Relaxed structures: Pm-3m CoAl(110) on Pm-3m CoGa(110)

1 cell of CoAl(110) on 1 of CoGa(110), with [001] along [001]; the film is strained by +0.7% and +0.7% in the plane and −0.1% along its normal. The learned potential PET-MAD placed the film on the substrate, for up to three pairs of terminations. DFT then relaxed up to 6 Å on each side of the interface, with the rest of the substrate held and the rest of the film rigid, and the same atoms of each slab alone.

The interface (6 Al, 12 Co and 6 Ga atoms), relaxed in r2SCAN+rVV10:
24
Lattice="2.8358 0 0 0 4.0104 0 0 0 35.84" pbc="T T F"
Ga 1.416 0.001 6.876
Co 2.835 2.005 7.162
Ga 1.417 2.003 9.051
Co 2.835 4.008 9.085
Ga 1.417 0 11.043
Co 0.001 2.005 11.065
Ga 1.419 2.005 13.044
Co 0.001 4.01 13.058
Ga 1.42 4.009 15.044
Co 0.002 2.004 15.052
Co 0.003 4.009 17.043
Ga 1.42 2.004 17.059
Co 0.003 2.003 19.036
Al 1.421 4.008 19.044
Al 1.421 2.003 21.019
Co 0.003 4.008 21.018
Co 0.004 2.003 22.993
Al 1.421 4.008 23.011
Al 1.421 2.003 24.992
Co 0.004 4.008 24.985
Co 0.003 2.002 26.937
Al 1.42 4.007 26.981
Co 0.004 0 28.868
Al 1.421 2.007 29.017

The strained slab of Pm-3m CoAl(110) alone (6 Al and 6 Co atoms), relaxed in r2SCAN+rVV10:
12
Lattice="2.8358 0 0 0 4.0104 0 0 0 23.04" pbc="T T F"
Al 1.423 4.009 6.475
Co 0.005 2.004 6.624
Al 1.423 2.003 8.525
Co 0.005 4.008 8.561
Co 0.005 2.003 10.529
Al 1.423 4.008 10.518
Al 1.422 2.002 12.515
Co 0.005 4.008 12.507
Co 0.004 2.002 14.46
Al 1.421 4.007 14.503
Co 0.005 0 16.39
Al 1.422 2.007 16.539
